Relaxed structures from a DFT study of the gas-phase insertion Pt(MeCp)(CH3)3 + SiCl2 → Pt(SiCl2CH3)(MeCp)(CH3)2

They can include metastable forms and fragments. Learned potentials proposed many of the starting structures.

A free molecule (9 C, 2 Cl, 16 H, 1 Pt and 1 Si atoms, singlet), relaxed in ωB97X-D3(BJ):
29
pbc="F F F"
Pt 0.198 0.232 0.346
C -1.774 0.726 -0.016
H -2.261 -0.053 -0.623
H -1.904 1.696 -0.514
H -2.278 0.78 0.961
C 0.639 2.253 0.397
H 1.634 2.46 -0.026
H 0.644 2.551 1.457
H -0.103 2.871 -0.125
C -1.273 -2.755 0.781
H -1.271 -2.95 -0.301
H -2.227 -2.271 1.04
H -1.229 -3.722 1.308
C -0.111 -1.886 1.163
C 1.157 -1.827 0.509
H 1.425 -2.369 -0.398
C 1.99 -0.896 1.208
H 3.018 -0.641 0.955
C 1.254 -0.437 2.352
H 1.611 0.283 3.089
C -0.025 -1.033 2.328
H -0.827 -0.868 3.048
C -0.124 1.887 -2.831
H 0.387 2.8 -2.493
H -1.209 2.018 -2.716
H 0.099 1.734 -3.898
Si 0.474 0.41 -1.885
Cl 2.496 0.243 -2.323
Cl -0.411 -1.237 -2.794
